Relaxed structures from a DFT study of these cases:
- bis(cyclopentadienyl)dihydridomolybdenum adsorbed on a full inhibitor layer of bis(dimethylamino)dimethylsilane (bound by SiMe2(NMe2)2 → SiC4H12N* + C2H6N*; 1.3 per nm²) on bare W(110)
- the reaction MoCp2H2 → C10H11Mo* + H* (by C-H scission; MoCp2H2 = bis(cyclopentadienyl)dihydridomolybdenum) at a full inhibitor layer of bis(dimethylamino)dimethylsilane (bound by SiMe2(NMe2)2 → SiC4H12N* + C2H6N*; 1.3 per nm²) on bare W(110)
- the reaction MoCp2H2 → MoH(C5H5)2* + H* (MoCp2H2 = bis(cyclopentadienyl)dihydridomolybdenum) at a full inhibitor layer of bis(dimethylamino)dimethylsilane (bound by SiMe2(NMe2)2 → SiC4H12N* + C2H6N*; 1.3 per nm²) on bare W(110)
- the reaction [C4H12NSi]* + MoCp2H2 → H* + [C4H12NSi]MoH(C5H5)2* (MoCp2H2 = bis(cyclopentadienyl)dihydridomolybdenum) at a full inhibitor layer of bis(dimethylamino)dimethylsilane (bound by SiMe2(NMe2)2 → SiC4H12N* + C2H6N*; 1.3 per nm²) on bare W(110)
- bis(cyclopentadienyl)dihydridomolybdenum adsorbed on a full inhibitor layer of bis(dimethylamino)dimethylsilane (bound by SiMe2(NMe2)2 → SiC4H12N* + C2H6N*; 1.3 per nm²), less one molecule per cell, on bare W(110)
- the reaction MoCp2H2 → MoH(C5H5)2* + H* (MoCp2H2 = bis(cyclopentadienyl)dihydridomolybdenum) at a full inhibitor layer of bis(dimethylamino)dimethylsilane (bound by SiMe2(NMe2)2 → SiC4H12N* + C2H6N*; 1.3 per nm²), less one molecule per cell, on bare W(110)

They can include metastable forms and reference structures, such as a clean host or a free molecule. Learned potentials proposed many of the starting structures, and made any amorphous part.

A slab (C22H48MoN4Si2W84), relaxed in r2SCAN+rVV10 with the first 42 atoms held:
161
Lattice="12.9382 0 0 -5.9863 11.47 0 0 0 30" pbc="T T F"
W 3.862 0.273 6
W 11.586 0.819 6
W 6.373 1.365 6
W 1.159 1.912 6
W 8.883 2.458 6
W 3.669 3.004 6
W -1.545 3.55 6
W 6.179 4.096 6
W 0.965 4.643 6
W 8.69 5.189 6
W 3.476 5.735 6
W -1.738 6.281 6
W 5.986 6.827 6
W 0.772 7.374 6
W 8.497 7.92 6
W 3.283 8.466 6
W -1.931 9.012 6
W 5.793 9.558 6
W 0.579 10.104 6
W -4.635 10.651 6
W 3.09 11.197 6
W 0 0 8.235
W 7.724 0.546 8.235
W 2.51 1.092 8.235
W 10.235 1.639 8.235
W 5.021 2.185 8.235
W -0.193 2.731 8.235
W 7.531 3.277 8.235
W 2.317 3.823 8.235
W 10.042 4.37 8.235
W 4.828 4.916 8.235
W -0.386 5.462 8.235
W 7.338 6.008 8.235
W 2.124 6.554 8.235
W -3.09 7.101 8.235
W 4.635 7.647 8.235
W -0.579 8.193 8.235
W 7.145 8.739 8.235
W 1.931 9.285 8.235
W -3.283 9.832 8.235
W 4.441 10.378 8.235
W -0.772 10.924 8.235
W 3.871 0.269 10.445
W -1.543 3.551 10.45
W 11.575 0.797 10.471
W 6.38 1.38 10.496
W 1.151 1.932 10.462
W 8.875 2.444 10.48
W 3.668 2.993 10.48
W 6.184 4.1 10.492
W 0.973 4.644 10.476
W 8.688 5.199 10.487
W 3.471 5.717 10.48
W -1.728 6.299 10.475
W 5.989 6.835 10.464
W 0.788 7.383 10.461
W 8.484 7.908 10.48
W 3.3 8.478 10.468
W -1.933 9.003 10.473
W 5.79 9.555 10.469
W 0.573 10.106 10.472
W -4.64 10.65 10.464
W 3.075 11.19 10.489
W 2.506 1.089 12.632
W 10.232 1.64 12.591
W -0.199 2.699 12.596
W 10.098 4.385 12.579
W 4.79 4.918 12.591
W -0.357 5.458 12.585
W 2.112 6.577 12.613
W 4.645 7.637 12.599
W 7.159 8.712 12.627
W -3.311 9.86 12.597
W -0.794 10.932 12.578
W 6.955 11.462 12.608
W 7.722 0.58 12.731
W 5.003 2.202 12.691
W 7.495 3.308 12.708
W 7.419 6.015 12.718
W -3.044 7.099 12.733
W -0.598 8.225 12.724
W 1.914 9.274 12.658
W 2.293 3.832 12.807
W 4.457 10.383 12.781
N 7.627 4.652 14.465
N -1.827 7.725 14.484
H 9.785 4.44 14.7
H 7.596 1.365 14.809
H -2.834 9.604 14.805
Si 2.966 1.955 14.942
H -1.051 5.791 14.857
Si 2.543 10.329 14.884
H 5.543 2.37 15.02
H 5.582 4.684 14.969
N 4.388 10.494 15.034
H 0.233 2.658 15.065
N 2.137 3.612 15.089
H 10.444 1.136 15.237
C 8.856 4.671 15.261
H 4.638 8.404 15.309
C -2.267 8.83 15.35
C -1.255 6.725 15.398
H 11.974 0.3 15.516
C 7.807 0.512 15.498
H 0.219 4.396 15.456
C 6.554 4.785 15.456
H 6.105 9.374 15.494
C 0.763 3.463 15.597
H 3.789 4.832 15.562
C 10.892 0.238 15.677
C 4.699 2.113 15.684
H 9.015 5.651 15.726
C 5.03 9.346 15.702
H 2.218 5.597 15.782
H -0.325 7.088 15.85
H -1.41 9.345 15.808
C 2.773 4.658 15.901
H 6.596 5.765 15.946
H 6.853 0.274 15.97
H 8.813 3.897 16.043
H 1.11 0.673 16.105
H 4.927 1.131 16.102
H -2.926 8.459 16.142
H 8.473 0.946 16.249
H 6.631 4.002 16.223
H -1.96 6.474 16.204
H 2.426 8.19 16.228
C 2.16 0.89 16.298
C 2.055 9.209 16.34
H -3.294 11.406 16.33
H 7.532 7.809 16.369
H 0.964 9.166 16.383
H 4.714 2.844 16.498
H 0.767 3.205 16.665
H 10.689 0.222 16.757
H 4.873 9.377 16.786
H 2.781 4.384 16.965
H 4.435 6.595 17.093
H 2.257 1.362 17.284
H 2.421 9.629 17.285
C 7.805 7.894 17.411
H 7.62 10.078 17.791
H 8.323 5.794 18
C 4.623 6.543 18.154
C 7.884 9.097 18.155
C 8.239 6.834 18.274
H 6.035 4.817 18.37
C 5.467 5.606 18.837
H 5.599 9.086 18.782
H 3.344 8.176 18.961
C 4.028 7.365 19.148
Mo 6.351 7.631 19.163
C 8.343 8.795 19.46
C 8.571 7.39 19.552
C 5.399 5.869 20.244
H -4.454 9.508 20.256
H 8.975 6.866 20.403
C 4.502 6.959 20.418
H 6.299 8.477 20.615
H 5.888 5.317 21.03
H 4.24 7.412 21.36

A slab (C22H48MoN4Si2W84), relaxed in r2SCAN+rVV10 with the first 42 atoms held:
161
Lattice="12.9382 0 0 -5.9863 11.47 0 0 0 30" pbc="T T F"
W 3.862 0.273 6
W 11.586 0.819 6
W 6.373 1.365 6
W 1.159 1.912 6
W 8.883 2.458 6
W 3.669 3.004 6
W -1.545 3.55 6
W 6.179 4.096 6
W 0.965 4.643 6
W 8.69 5.189 6
W 3.476 5.735 6
W -1.738 6.281 6
W 5.986 6.827 6
W 0.772 7.374 6
W 8.497 7.92 6
W 3.283 8.466 6
W -1.931 9.012 6
W 5.793 9.558 6
W 0.579 10.104 6
W -4.635 10.651 6
W 3.09 11.197 6
W 0 0 8.235
W 7.724 0.546 8.235
W 2.51 1.092 8.235
W 10.235 1.639 8.235
W 5.021 2.185 8.235
W -0.193 2.731 8.235
W 7.531 3.277 8.235
W 2.317 3.823 8.235
W 10.042 4.37 8.235
W 4.828 4.916 8.235
W -0.386 5.462 8.235
W 7.338 6.008 8.235
W 2.124 6.554 8.235
W -3.09 7.101 8.235
W 4.635 7.647 8.235
W -0.579 8.193 8.235
W 7.145 8.739 8.235
W 1.931 9.285 8.235
W -3.283 9.832 8.235
W 4.441 10.378 8.235
W -0.772 10.924 8.235
W 3.87 0.269 10.445
W -1.543 3.552 10.448
W 11.575 0.797 10.471
W 6.379 1.379 10.494
W 1.151 1.933 10.462
W 8.875 2.444 10.478
W 3.668 2.993 10.48
W 6.183 4.1 10.491
W 0.973 4.645 10.477
W 8.688 5.199 10.486
W 3.471 5.717 10.481
W -1.728 6.298 10.475
W 5.989 6.835 10.465
W 0.788 7.382 10.461
W 8.484 7.908 10.48
W 3.299 8.478 10.47
W -1.932 9.003 10.472
W 5.79 9.555 10.469
W 0.574 10.106 10.473
W -4.64 10.649 10.463
W 3.076 11.19 10.487
W 2.504 1.091 12.634
W 10.236 1.641 12.588
W -0.199 2.699 12.596
W 10.097 4.384 12.579
W 4.79 4.918 12.592
W -0.358 5.457 12.585
W 2.11 6.578 12.614
W 4.645 7.636 12.6
W 7.161 8.711 12.627
W -3.31 9.86 12.596
W -0.794 10.933 12.579
W 6.954 11.46 12.608
W 7.721 0.581 12.735
W 5.002 2.203 12.686
W 7.493 3.309 12.704
W 7.418 6.014 12.718
W -3.044 7.098 12.732
W -0.599 8.222 12.724
W 1.91 9.277 12.656
W 2.294 3.831 12.812
W 4.462 10.383 12.777
N 7.625 4.648 14.463
N -1.83 7.73 14.483
H 9.783 4.432 14.695
H 7.613 1.409 14.768
H -2.8 9.632 14.788
Si 2.962 1.953 14.947
H -1.076 5.79 14.87
Si 2.543 10.361 14.871
H 5.537 2.362 15.04
H 5.579 4.673 14.964
N 4.387 10.486 15.033
H 0.229 2.668 15.069
N 2.138 3.613 15.094
H 10.508 1.126 15.236
C 8.855 4.665 15.258
H 4.588 8.391 15.3
C -2.276 8.836 15.344
C -1.269 6.729 15.405
H 12.008 0.242 15.521
C 7.838 0.565 15.469
H 0.224 4.405 15.465
C 6.551 4.777 15.453
H 6.076 9.327 15.505
C 0.764 3.469 15.602
H 3.801 4.813 15.584
C 10.924 0.214 15.678
C 4.693 2.098 15.698
H 9.016 5.644 15.724
C 4.999 9.322 15.701
H 2.237 5.6 15.782
H -1.424 9.326 15.836
C 2.778 4.654 15.909
H 6.588 5.757 15.945
H -0.334 7.087 15.854
H 6.897 0.354 15.978
H 8.812 3.891 16.039
H 1.092 0.689 16.104
H 4.915 1.107 16.1
H -2.97 8.472 16.11
H 8.535 1.01 16.184
H 6.628 3.993 16.219
H -1.976 6.494 16.213
H 2.368 8.226 16.207
C 2.146 0.886 16.295
H 0.921 9.225 16.339
C 2.013 9.251 16.317
H -3.325 11.392 16.314
H 7.539 7.777 16.383
H 4.708 2.814 16.526
H 0.768 3.208 16.669
H 10.718 0.204 16.758
H 4.831 9.352 16.784
H 2.77 4.382 16.974
H 4.401 6.645 17.072
H 2.254 1.346 17.286
H 2.369 9.661 17.269
C 7.813 7.839 17.426
H 7.685 10.022 17.84
H 8.27 5.716 17.986
C 4.583 6.578 18.133
C 7.919 9.029 18.191
H 5.93 4.8 18.34
C 8.21 6.753 18.276
C 5.389 5.606 18.811
H 5.637 9.081 18.782
H 3.36 8.25 18.95
C 4.014 7.413 19.133
Mo 6.341 7.599 19.163
C 8.364 8.692 19.493
C 8.55 7.281 19.563
C 5.324 5.857 20.22
H -4.419 9.387 20.3
H 8.936 6.731 20.406
C 4.467 6.977 20.401
H 6.307 8.433 20.625
H 5.791 5.281 21.001
H 4.22 7.432 21.345

A slab (C22H48MoN4Si2W84), relaxed in r2SCAN+rVV10 with the first 42 atoms held:
161
Lattice="12.9382 0 0 -5.9863 11.47 0 0 0 30" pbc="T T F"
W 3.862 0.273 6
W 11.586 0.819 6
W 6.373 1.365 6
W 1.159 1.912 6
W 8.883 2.458 6
W 3.669 3.004 6
W -1.545 3.55 6
W 6.179 4.096 6
W 0.965 4.643 6
W 8.69 5.189 6
W 3.476 5.735 6
W -1.738 6.281 6
W 5.986 6.827 6
W 0.772 7.374 6
W 8.497 7.92 6
W 3.283 8.466 6
W -1.931 9.012 6
W 5.793 9.558 6
W 0.579 10.104 6
W -4.635 10.651 6
W 3.09 11.197 6
W 0 0 8.235
W 7.724 0.546 8.235
W 2.51 1.092 8.235
W 10.235 1.639 8.235
W 5.021 2.185 8.235
W -0.193 2.731 8.235
W 7.531 3.277 8.235
W 2.317 3.823 8.235
W 10.042 4.37 8.235
W 4.828 4.916 8.235
W -0.386 5.462 8.235
W 7.338 6.008 8.235
W 2.124 6.554 8.235
W -3.09 7.101 8.235
W 4.635 7.647 8.235
W -0.579 8.193 8.235
W 7.145 8.739 8.235
W 1.931 9.285 8.235
W -3.283 9.832 8.235
W 4.441 10.378 8.235
W -0.772 10.924 8.235
W 3.871 0.26 10.446
W -1.547 3.557 10.449
W 11.576 0.808 10.458
W 6.371 1.36 10.468
W 1.16 1.936 10.458
W 8.876 2.455 10.463
W 3.672 2.995 10.497
W 6.18 4.107 10.487
W 0.975 4.643 10.46
W 8.703 5.217 10.488
W 3.467 5.712 10.485
W -1.733 6.292 10.471
W 5.985 6.818 10.485
W 0.782 7.393 10.482
W 8.49 7.906 10.482
W 3.296 8.487 10.492
W -1.95 8.984 10.472
W 5.79 9.555 10.458
W 0.581 10.093 10.491
W -4.634 10.658 10.455
W 3.078 11.179 10.509
W 0.028 0.009 12.568
W 10.238 1.669 12.582
W -0.177 2.732 12.572
W 7.541 3.266 12.574
W 10.042 4.379 12.587
W -0.379 5.446 12.577
W 2.142 6.525 12.574
W 4.62 7.695 12.592
W 7.126 8.761 12.586
W -3.302 9.828 12.587
W -0.807 10.943 12.568
W 7.696 0.553 12.701
W 2.499 1.078 12.671
W 5.02 2.181 12.652
W 4.867 4.873 12.706
W -0.553 8.145 12.685
W 2.342 3.812 12.834
W 7.323 6.053 12.776
W 1.93 9.337 12.845
W 4.444 10.423 12.79
W -3.1 7.09 12.863
N 5.99 5.493 14.478
H 8.735 6.533 14.45
N 0.511 8.641 14.48
H -2.31 7.38 14.702
H 7.471 1.368 14.775
H 10.112 1.722 14.811
H 4.643 7.138 14.788
H -0.497 10.486 14.828
H 7.054 3.701 14.908
H 1.74 6.952 14.855
Si 2.804 1.849 15.044
H -1.305 5.039 15.037
Si 2.822 10.566 14.997
N 4.597 11.106 14.973
H 11.835 1.318 15.101
N 2.265 3.626 15.121
H 7.523 8.638 15.146
H 5.36 2.096 15.22
H 0.2 3.142 15.196
H -3.032 9.744 15.245
C 10.807 1.033 15.337
H 9.244 4.027 15.333
C 5.462 6.593 15.297
C 0.887 7.485 15.302
C -0.248 9.546 15.345
C 6.605 4.56 15.427
H 0.05 6.794 15.4
H 6.574 10.58 15.411
C 7.849 0.654 15.545
H 4.15 4.422 15.487
H 0.621 4.823 15.539
H 6.241 7.293 15.571
H 5.407 9.264 15.591
C 0.928 3.792 15.692
H -1.162 9.048 15.654
C 4.52 1.771 15.848
H 2.82 5.535 15.81
C 5.567 10.325 15.752
C 3.15 4.497 15.892
C -1.861 5.112 15.96
H 7.383 5.09 15.978
C 8.157 8.616 16.018
H 6.96 0.343 16.09
H 4.689 0.712 16.066
H 5.88 4.156 16.143
C 9.779 4.559 16.11
C -3.486 9.188 16.057
H 8.457 1.274 16.211
H 5.008 6.207 16.22
H 0.31 9.831 16.243
H 0.715 1.045 16.266
Mo -3.266 6.896 16.268
H 1.205 7.79 16.305
C 1.788 1.066 16.449
H 10.625 1.2 16.409
H 2.115 0.036 16.594
H 3.387 8.654 16.593
C 2.888 9.622 16.66
H 4.583 2.318 16.795
H 0.92 3.571 16.768
H 5.496 10.551 16.825
H 3.152 4.214 16.955
H 1.912 9.467 17.113
C -1.484 5.778 17.155
C 7.903 7.962 17.247
C -2.902 8.901 17.314
H 1.969 1.602 17.389
C 9.309 4.902 17.396
H -0.529 6.222 17.382
H 3.455 10.247 17.359
H 6.992 7.473 17.548
H -1.943 9.239 17.672
H 8.361 4.624 17.831
C -2.591 5.641 18.046
C -3.869 8.153 18.055
H -2.616 5.993 19.063
H -3.761 7.826 19.075

A slab (C22H48MoN4Si2W84), relaxed in r2SCAN+rVV10 with the first 42 atoms held:
161
Lattice="12.9382 0 0 -5.9863 11.47 0 0 0 30" pbc="T T F"
W 3.862 0.273 6
W 11.586 0.819 6
W 6.373 1.365 6
W 1.159 1.912 6
W 8.883 2.458 6
W 3.669 3.004 6
W -1.545 3.55 6
W 6.179 4.096 6
W 0.965 4.643 6
W 8.69 5.189 6
W 3.476 5.735 6
W -1.738 6.281 6
W 5.986 6.827 6
W 0.772 7.374 6
W 8.497 7.92 6
W 3.283 8.466 6
W -1.931 9.012 6
W 5.793 9.558 6
W 0.579 10.104 6
W -4.635 10.651 6
W 3.09 11.197 6
W 0 0 8.235
W 7.724 0.546 8.235
W 2.51 1.092 8.235
W 10.235 1.639 8.235
W 5.021 2.185 8.235
W -0.193 2.731 8.235
W 7.531 3.277 8.235
W 2.317 3.823 8.235
W 10.042 4.37 8.235
W 4.828 4.916 8.235
W -0.386 5.462 8.235
W 7.338 6.008 8.235
W 2.124 6.554 8.235
W -3.09 7.101 8.235
W 4.635 7.647 8.235
W -0.579 8.193 8.235
W 7.145 8.739 8.235
W 1.931 9.285 8.235
W -3.283 9.832 8.235
W 4.441 10.378 8.235
W -0.772 10.924 8.235
W -1.535 3.538 10.445
W 3.859 0.284 10.475
W 11.57 0.796 10.471
W 6.371 1.363 10.469
W 1.165 1.92 10.488
W 8.868 2.438 10.459
W 3.662 2.994 10.48
W 6.184 4.108 10.486
W 0.972 4.643 10.451
W 8.69 5.183 10.468
W 3.482 5.739 10.476
W -1.731 6.294 10.462
W 6.001 6.85 10.515
W 0.789 7.392 10.473
W 8.481 7.893 10.46
W 3.305 8.471 10.471
W -1.929 9.006 10.476
W 5.797 9.548 10.489
W 0.568 10.106 10.488
W -4.641 10.646 10.469
W 3.064 11.188 10.452
W -3.291 9.809 12.537
W 10.229 1.641 12.586
W -0.202 2.699 12.622
W 10.075 4.343 12.551
W 4.778 4.929 12.586
W -0.363 5.435 12.551
W 2.125 6.615 12.602
W 7.701 0.586 12.677
W 2.509 1.065 12.724
W 4.961 2.248 12.683
W 7.478 3.297 12.678
W 2.26 3.849 12.742
W -3.013 7.051 12.676
W -0.594 8.192 12.749
W 7.202 8.714 12.72
W 1.853 9.296 12.696
W 4.347 10.391 12.698
W -0.803 10.933 12.694
W 6.937 11.424 12.679
W 7.421 5.983 12.768
W 4.605 7.683 12.753
H 12.023 1.386 13.73
H 4.369 11.314 14.271
H 8.223 1.575 14.41
H 1.913 0.128 14.505
N 7.643 4.432 14.5
H -0.998 5.315 14.492
N -1.727 7.362 14.475
C 6.835 7.474 14.52
H -1.565 10.809 14.57
H 9.81 4.468 14.661
H 7.329 6.519 14.818
H 4.611 6.952 14.841
Si 3.446 2.389 14.861
Mo 5.636 10.091 14.925
Si 1.134 10.53 14.857
N 2.219 3.782 15.004
H 5.616 4.363 15.037
C 5.43 7.672 15.039
H 0.426 2.642 15.127
C -1.084 6.229 15.136
H -4.409 8.844 15.145
C 7.831 0.848 15.194
C 7.481 8.636 15.223
H -2.56 9.151 15.218
C 2.374 0.836 15.259
C 8.885 4.449 15.269
C -0.682 10.949 15.261
H 3.742 5.197 15.392
H 2.101 5.851 15.356
C 6.593 4.385 15.518
H 2.404 7.987 15.535
H 5.248 0.501 15.606
C 0.94 3.455 15.648
H 0.299 4.333 15.639
H -0.115 6.51 15.554
C -2.168 8.205 15.587
H 11.421 1.202 15.725
H 7.079 1.441 15.713
C 2.71 4.995 15.671
H 3.018 0.183 15.849
H 8.719 0.74 15.815
H 1.51 1.104 15.856
H 8.962 3.557 15.906
H 8.944 5.344 15.907
H -1.709 5.831 15.951
H 6.689 3.481 16.128
H -0.983 10.292 16.074
H 6.654 5.251 16.196
H -2.947 7.693 16.168
C 5.498 8.302 16.317
H -1.334 8.414 16.268
C 6.776 8.891 16.441
N 1.655 9.743 16.354
C 11.569 0.448 16.492
C 1.977 8.348 16.473
H 3.612 10.781 16.533
C 4.221 2.561 16.614
H 1.093 3.159 16.695
H 1.1 7.723 16.719
H 5.041 1.879 16.831
H 4.567 3.57 16.827
H 2.646 4.897 16.763
C 4.567 11.029 16.985
H 4.716 8.32 17.055
H 3.412 2.331 17.316
H 2.701 8.189 17.286
H 7.143 9.454 17.287
C 12.535 0.574 17.535
H 0.484 1.187 17.511
H 0.975 11.356 17.525
C 1.192 10.29 17.614
H 0.28 9.79 17.983
C 4.938 10.638 18.285
H 1.961 10.177 18.387
C 6.143 11.271 18.623
H 4.394 9.944 18.913
H 6.684 11.152 19.552

A slab (C22H48MoN4Si2W84), relaxed in r2SCAN+rVV10 with the first 42 atoms held:
161
Lattice="12.9382 0 0 -5.9863 11.47 0 0 0 30" pbc="T T F"
W 3.862 0.273 6
W 11.586 0.819 6
W 6.373 1.365 6
W 1.159 1.912 6
W 8.883 2.458 6
W 3.669 3.004 6
W -1.545 3.55 6
W 6.179 4.096 6
W 0.965 4.643 6
W 8.69 5.189 6
W 3.476 5.735 6
W -1.738 6.281 6
W 5.986 6.827 6
W 0.772 7.374 6
W 8.497 7.92 6
W 3.283 8.466 6
W -1.931 9.012 6
W 5.793 9.558 6
W 0.579 10.104 6
W -4.635 10.651 6
W 3.09 11.197 6
W 0 0 8.235
W 7.724 0.546 8.235
W 2.51 1.092 8.235
W 10.235 1.639 8.235
W 5.021 2.185 8.235
W -0.193 2.731 8.235
W 7.531 3.277 8.235
W 2.317 3.823 8.235
W 10.042 4.37 8.235
W 4.828 4.916 8.235
W -0.386 5.462 8.235
W 7.338 6.008 8.235
W 2.124 6.554 8.235
W -3.09 7.101 8.235
W 4.635 7.647 8.235
W -0.579 8.193 8.235
W 7.145 8.739 8.235
W 1.931 9.285 8.235
W -3.283 9.832 8.235
W 4.441 10.378 8.235
W -0.772 10.924 8.235
W 3.876 0.26 10.444
W 0.985 4.637 10.449
W 11.576 0.808 10.457
W 6.375 1.358 10.466
W 1.163 1.932 10.453
W 8.886 2.473 10.483
W 3.673 2.996 10.494
W -1.542 3.553 10.452
W 6.182 4.107 10.487
W 8.697 5.215 10.491
W 3.471 5.716 10.481
W -1.744 6.273 10.476
W 5.98 6.821 10.481
W 0.782 7.393 10.478
W 8.485 7.909 10.477
W 3.293 8.493 10.488
W -1.949 8.989 10.464
W 5.788 9.555 10.46
W 0.584 10.094 10.494
W -4.636 10.658 10.453
W 3.078 11.18 10.51
W 0.037 0.005 12.57
W 10.249 1.66 12.594
W -0.169 2.716 12.566
W 7.528 3.269 12.582
W -0.299 5.434 12.56
W 2.163 6.532 12.574
W 4.614 7.705 12.597
W 7.122 8.77 12.584
W -3.303 9.837 12.595
W -0.802 10.94 12.571
W 7.698 0.557 12.707
W 2.514 1.068 12.653
W 5.017 2.185 12.654
W 4.847 4.872 12.705
W -0.537 8.171 12.678
W 2.336 3.811 12.824
W 10.042 4.314 12.768
W 7.275 6.048 12.771
W -3.15 7.153 12.784
W 4.445 10.419 12.792
W 1.932 9.321 12.862
H -1.943 5.839 13.328
H 8.548 6.595 14.277
N 5.879 5.53 14.486
N 0.474 8.647 14.506
H -2.406 7.419 14.63
H 7.479 1.429 14.702
H 4.496 7.171 14.722
H 10.177 1.739 14.813
H 1.198 6.689 14.83
H -0.412 10.568 14.794
H -0.764 5.727 14.947
Si 2.866 1.785 15.024
H 6.907 3.754 14.956
C 10.274 4.547 14.957
Si 2.817 10.597 14.995
N 4.604 11.104 14.966
H 11.879 1.282 15.131
H 0.186 3.001 15.147
N 2.246 3.527 15.119
H 5.415 2.108 15.202
C 10.839 1.023 15.342
C 5.31 6.638 15.26
C -0.25 9.619 15.332
C 0.903 7.574 15.411
H 7.416 8.568 15.376
H 6.565 10.519 15.404
C 7.863 0.716 15.476
H 4.068 4.445 15.479
C 6.441 4.605 15.468
C -1.548 5.256 15.525
H -3.121 9.556 15.497
H 6.065 7.35 15.566
H -1.21 9.2 15.621
H 5.356 9.242 15.589
C 0.91 3.603 15.705
H 0.593 4.636 15.675
C 5.551 10.297 15.749
C 4.581 1.769 15.827
H 2.671 5.465 15.814
C 3.072 4.451 15.893
H 6.979 0.429 16.043
H 7.203 5.124 16.049
Mo -3.343 6.564 15.955
H 1.747 7.878 16.028
H 4.776 0.72 16.066
H 8.49 1.338 16.118
H 8.56 3.641 16.073
C 9.454 4.236 16.095
H 0.075 7.275 16.067
H 0.836 0.833 16.245
H 5.688 4.203 16.154
H 4.811 6.264 16.165
C 8.102 8.348 16.177
C -3.528 8.874 16.23
H 0.298 9.886 16.241
C 1.908 0.917 16.422
H 10.641 1.188 16.412
H -3.686 11.376 16.538
C 2.868 9.799 16.743
H 4.619 2.333 16.765
H 0.909 3.27 16.752
H 3.45 8.877 16.798
H 5.485 10.527 16.82
C -1.656 5.366 16.926
H 3.099 4.166 16.956
H 1.892 9.604 17.18
C 10.059 4.73 17.283
C 7.912 7.45 17.257
C -2.858 8.306 17.343
H 2.064 1.436 17.376
H 3.358 10.538 17.387
H 7.004 6.936 17.524
H -0.954 5.841 17.597
H -1.861 8.539 17.68
C -3.795 7.435 17.986
H 9.666 4.624 18.283
H 9.332 6.874 18.887

A slab (C22H48MoN4Si2W84), relaxed in r2SCAN+rVV10 with the first 42 atoms held:
161
Lattice="12.9382 0 0 -5.9863 11.47 0 0 0 30" pbc="T T F"
W 3.862 0.273 6
W 11.586 0.819 6
W 6.373 1.365 6
W 1.159 1.912 6
W 8.883 2.458 6
W 3.669 3.004 6
W -1.545 3.55 6
W 6.179 4.096 6
W 0.965 4.643 6
W 8.69 5.189 6
W 3.476 5.735 6
W -1.738 6.281 6
W 5.986 6.827 6
W 0.772 7.374 6
W 8.497 7.92 6
W 3.283 8.466 6
W -1.931 9.012 6
W 5.793 9.558 6
W 0.579 10.104 6
W -4.635 10.651 6
W 3.09 11.197 6
W 0 0 8.235
W 7.724 0.546 8.235
W 2.51 1.092 8.235
W 10.235 1.639 8.235
W 5.021 2.185 8.235
W -0.193 2.731 8.235
W 7.531 3.277 8.235
W 2.317 3.823 8.235
W 10.042 4.37 8.235
W 4.828 4.916 8.235
W -0.386 5.462 8.235
W 7.338 6.008 8.235
W 2.124 6.554 8.235
W -3.09 7.101 8.235
W 4.635 7.647 8.235
W -0.579 8.193 8.235
W 7.145 8.739 8.235
W 1.931 9.285 8.235
W -3.283 9.832 8.235
W 4.441 10.378 8.235
W -0.772 10.924 8.235
W 3.876 0.259 10.44
W 1.163 1.927 10.449
W -1.544 3.547 10.448
W 11.579 0.808 10.462
W 6.373 1.363 10.464
W 8.885 2.473 10.475
W 3.674 2.998 10.493
W 6.181 4.112 10.49
W 0.979 4.633 10.458
W 8.695 5.214 10.494
W 3.466 5.717 10.483
W -1.742 6.269 10.485
W 5.979 6.818 10.484
W 0.785 7.393 10.474
W 8.487 7.897 10.488
W 3.291 8.496 10.485
W -1.949 8.987 10.463
W 5.788 9.554 10.46
W 0.588 10.102 10.487
W -4.637 10.649 10.454
W 3.079 11.182 10.509
W 2.522 1.047 12.641
W 10.247 1.672 12.588
W -0.167 2.713 12.572
W 7.536 3.289 12.575
W -0.347 5.414 12.567
W 2.149 6.531 12.579
W 4.605 7.707 12.588
W -0.523 8.177 12.65
W 7.12 8.763 12.59
W -3.302 9.814 12.594
W -0.802 10.94 12.562
W -5.949 11.464 12.575
W 7.696 0.575 12.706
W 5.014 2.195 12.652
W 10.059 4.343 12.742
W 4.833 4.879 12.722
W 2.346 3.815 12.807
W 7.272 6.044 12.796
W -3.152 7.13 12.814
W 4.443 10.429 12.797
W 1.921 9.333 12.856
H -1.311 6.792 13.568
H 8.473 6.606 14.333
N 5.816 5.578 14.509
N 0.468 8.697 14.499
H 5.16 7.62 14.631
H 7.425 1.46 14.665
H -2.578 7.506 14.712
H 10.192 1.753 14.821
H 0.217 2.481 14.827
H 1.134 6.728 14.834
H -0.427 10.621 14.761
C 10.337 4.754 14.866
Si 2.848 1.717 15.023
Si 2.775 10.621 14.988
N 4.56 11.104 14.986
N 2.089 3.409 15.075
H 6.653 3.739 15.081
H 11.854 1.242 15.235
H 5.37 2.185 15.194
H 0.168 4.219 15.238
H -0.714 5.919 15.184
C 5.169 6.68 15.225
C -0.312 9.657 15.29
C 7.82 0.751 15.439
C 10.802 1.016 15.383
C 0.678 3.286 15.427
C 0.929 7.642 15.409
H 6.498 10.456 15.434
C 6.257 4.644 15.546
H 4.148 6.443 15.528
H 7.15 8.401 15.524
H -1.298 9.245 15.502
H -3.443 9.588 15.469
C -1.556 5.406 15.615
H 8.526 3.727 15.686
H 3.726 4.506 15.739
H 5.24 9.239 15.683
C 4.553 1.828 15.828
C 5.479 10.289 15.793
C 9.408 4.305 15.882
H 1.84 7.924 15.931
H 6.94 0.465 16.013
C 2.689 4.359 16.009
H 2.174 5.321 15.954
Mo -3.433 6.605 15.974
H 4.798 0.798 16.103
H 8.447 1.382 16.072
H 7.04 5.116 16.145
H 5.737 6.958 16.118
H 5.441 4.348 16.211
H 0.158 7.405 16.155
C -3.757 8.887 16.231
H 0.172 9.913 16.239
H 0.93 0.546 16.261
C 7.908 8.274 16.276
H 10.55 1.176 16.442
C 1.96 0.839 16.467
H 0.532 3.006 16.481
H 4.56 2.421 16.748
H -3.473 11.404 16.722
C 2.776 9.865 16.757
H 3.363 8.951 16.864
H 5.426 10.56 16.855
H 2.625 3.99 17.044
C -1.814 5.347 17
C 9.888 4.66 17.166
H 1.787 9.674 17.166
C -2.974 8.392 17.309
H 1.968 1.477 17.36
C 7.864 7.393 17.385
H 3.239 10.629 17.392
H -1.977 8.705 17.576
H 7.023 6.807 17.72
H -1.204 5.773 17.785
C -3.801 7.475 18.029
H 9.392 4.464 18.107
H -3.512 6.934 18.916
